Relaxed surfaces of PbCu3S4 (I-42m)

Miller indices refer to the conventional cell with roughly a = 5.5 Å, c = 10.8 Å. A slab's termination, or an adsorbate's site, needn't be the most stable one. Unless it was free, the lattice is the bulk crystal's, which may come from another functional.

A (102) slab (15 Cu, 5 Pb and 20 S atoms), relaxed in RPBE:
40
Lattice="5.5499 0 0 0 15.6922 0 0 0 22.6731" pbc="T T F"
Pb 5.233 0.019 6.996
S 0.963 5.926 7.273
S 1.419 13.702 7.439
S 1.458 1.989 7.466
S 1.255 9.897 7.578
Cu 0.35 3.853 7.855
Cu 0.331 7.95 7.904
Cu 0.294 11.85 7.902
S 3.981 11.83 9.16
Pb 2.731 5.895 9.285
Cu 2.739 9.835 9.297
Cu 2.713 13.868 9.304
Cu 2.741 1.856 9.358
S 4.253 3.665 9.399
S 4.28 8.129 9.459
S 4.098 15.684 9.507
S 1.248 1.972 11.16
Cu 0.022 0.001 11.283
Cu 5.486 3.92 11.337
Pb 0.009 11.766 11.337
S 1.579 13.94 11.321
Cu 0.022 7.84 11.39
S 1.579 9.593 11.352
S 1.248 5.869 11.514
S 4.098 7.849 13.166
S 4.28 15.403 13.214
S 4.253 4.175 13.274
Cu 2.741 5.985 13.315
Pb 2.731 1.946 13.388
Cu 2.713 9.665 13.369
Cu 2.739 13.698 13.376
S 3.981 11.703 13.513
Cu 0.35 3.988 14.818
Cu 0.294 11.683 14.771
Cu 0.331 15.583 14.769
S 1.255 13.636 15.095
S 1.458 5.852 15.207
S 1.419 9.831 15.234
S 0.963 1.914 15.401
Pb 5.233 7.822 15.677
